Relaxed structures: P63/mmc RhTe(10-10) on Pnnm PtO2(100)

2 cells of RhTe(10-10) on 3 of PtO2(100), with [0001] along [01-1]; the film is strained by −2.5% and −3.8% in the plane and +3.7% along its normal. The learned potential PET-MAD placed the film on the substrate, for up to three pairs of terminations. DFT then relaxed up to 6 Å on each side of the interface, with the rest of the substrate held and the rest of the film rigid, and the same atoms of each slab alone.

The interface (60 O, 30 Pt, 16 Rh and 16 Te atoms), relaxed in r2SCAN+rVV10:
122
Lattice="3.1543 4.5249 0 -6.3087 4.5249 0 0 0 50.4" pbc="T T F"
O 0 1.444 7.01
O -3.154 5.969 7.01
O 0 5.969 7.01
Pt -1.58 2.271 7.856
Pt 1.574 2.271 7.856
Pt -1.58 6.796 7.856
O -3.156 3.373 8.473
O -0.002 3.373 8.473
O -3.156 7.898 8.473
O -4.73 5.624 9.449
O -1.576 5.624 9.449
O 1.578 5.624 9.449
Pt -6.308 4.524 10.09
Pt -3.154 4.524 10.09
Pt 0.001 4.524 10.09
O -4.73 3.444 10.741
O -1.576 3.444 10.741
O 1.578 3.445 10.741
O 0.001 1.188 11.704
O -3.153 5.713 11.704
O 0.001 5.713 11.704
Pt -1.577 2.262 12.349
Pt 1.577 2.262 12.349
Pt -1.577 6.787 12.349
O -3.154 3.347 12.978
O 0 3.347 12.978
O -3.154 7.872 12.978
O -4.731 5.609 13.97
O -1.577 5.609 13.97
O 1.577 5.609 13.97
Pt 0 0 14.599
Pt -3.154 4.525 14.599
Pt 0 4.525 14.599
O -4.731 3.44 15.229
O -1.577 3.44 15.229
O 1.577 3.44 15.229
O 0 1.178 16.221
O -3.154 5.703 16.221
O 0 5.703 16.221
Pt -1.577 2.262 16.85
Pt 1.577 2.262 16.85
Pt -1.577 6.787 16.85
O -3.154 3.347 17.479
O 0 3.347 17.479
O -3.154 7.872 17.479
O -4.731 5.609 18.472
O -1.577 5.609 18.472
O 1.577 5.609 18.472
Pt 0 0 19.101
Pt -3.154 4.525 19.101
Pt 0 4.525 19.101
O -4.731 3.44 19.73
O -1.577 3.44 19.73
O 1.577 3.44 19.73
O 0 1.178 20.722
O -3.154 5.703 20.722
O 0 5.703 20.722
Pt -1.577 2.262 21.351
Pt 1.577 2.262 21.351
Pt -1.577 6.787 21.351
O -3.154 3.347 21.981
O 0 3.347 21.981
O -3.154 7.872 21.981
O -4.731 5.609 22.973
O -1.577 5.609 22.973
O 1.577 5.609 22.973
Pt -0.001 0.005 23.594
Pt -3.155 4.528 23.592
Pt 0.002 4.529 23.593
O -4.734 3.447 24.209
O -1.573 3.449 24.218
O 1.574 3.452 24.219
O 0.003 1.185 25.207
O -3.154 5.713 25.194
O 0.013 5.705 25.206
Pt -1.568 2.273 25.83
Pt -4.724 6.795 25.828
Pt -1.571 6.794 25.817
O -3.152 3.327 26.451
O 0.01 3.302 26.544
O -3.158 7.832 26.474
O -4.704 5.655 27.447
O -1.542 1.15 27.477
O -1.558 5.661 27.453
Pt 0.03 0.073 28.133
Pt -3.123 4.614 28.115
Pt 0.036 4.624 28.159
O -4.696 3.574 28.851
O 1.61 3.698 29.102
O -1.581 3.768 29.107
Te 0.21 6.171 30.192
Te 0.518 1.27 30.424
Rh -2.248 5.066 30.613
Rh -4.509 3.56 30.866
Rh 1.726 4.361 31.345
Te -3.294 6.761 32.201
Te -0.786 4.331 32.559
Rh 0.567 2.276 32.922
Te -3.87 3.403 33.526
Te 2.15 5.082 33.824
Rh -0.241 5.66 34.744
Rh -1.469 3.164 34.792
Rh -3.028 7.374 34.801
Rh -4.845 5.264 35.085
Te 0.687 2.899 36.185
Te -2.467 5.161 36.185
Te 0.688 6.291 37.298
Te -2.467 8.554 37.298
Rh -0.102 1.764 38.548
Rh -3.256 4.027 38.548
Rh 1.479 4.03 38.549
Rh -1.676 6.293 38.549
Te -0.889 4.03 39.742
Te -4.043 6.292 39.742
Te 2.265 5.16 40.931
Te -0.89 7.422 40.931
Rh -1.65 2.921 42.002
Rh -0.125 5.132 42.007
Rh -4.804 5.184 42.002
Rh -3.279 7.394 42.007
Te 0.688 2.896 43.334
Te -2.466 5.159 43.334

The strained slab of P63/mmc RhTe(10-10) alone (16 Rh and 16 Te atoms), relaxed in r2SCAN+rVV10:
32
Lattice="3.1543 4.5249 0 -6.3087 4.5249 0 0 0 26.88" pbc="T T F"
Te -2.434 1.839 6.945
Te -5.588 4.101 6.945
Rh -0.08 1.835 8.202
Rh -3.234 4.097 8.202
Rh 1.521 4.104 8.201
Rh -1.633 6.367 8.201
Te -0.856 4.101 9.27
Te -4.011 6.364 9.27
Te -0.857 0.707 10.449
Te -4.011 2.97 10.449
Rh -1.643 2.967 11.639
Rh -4.797 5.23 11.639
Rh -0.071 5.234 11.638
Rh -3.225 7.496 11.638
Te 0.72 2.97 12.883
Te -2.434 5.232 12.883
Te -2.433 1.837 13.996
Te -5.588 4.1 13.996
Rh -0.069 1.835 15.246
Rh -3.223 4.098 15.246
Rh 1.512 4.101 15.247
Rh -1.642 6.363 15.247
Te -0.855 4.101 16.441
Te -4.01 6.363 16.441
Te -0.856 0.706 17.629
Te -4.011 2.968 17.629
Rh -1.617 2.992 18.7
Rh -0.091 5.203 18.705
Rh -4.771 5.255 18.7
Rh -3.246 7.465 18.705
Te 0.722 2.967 20.032
Te -2.433 5.23 20.032
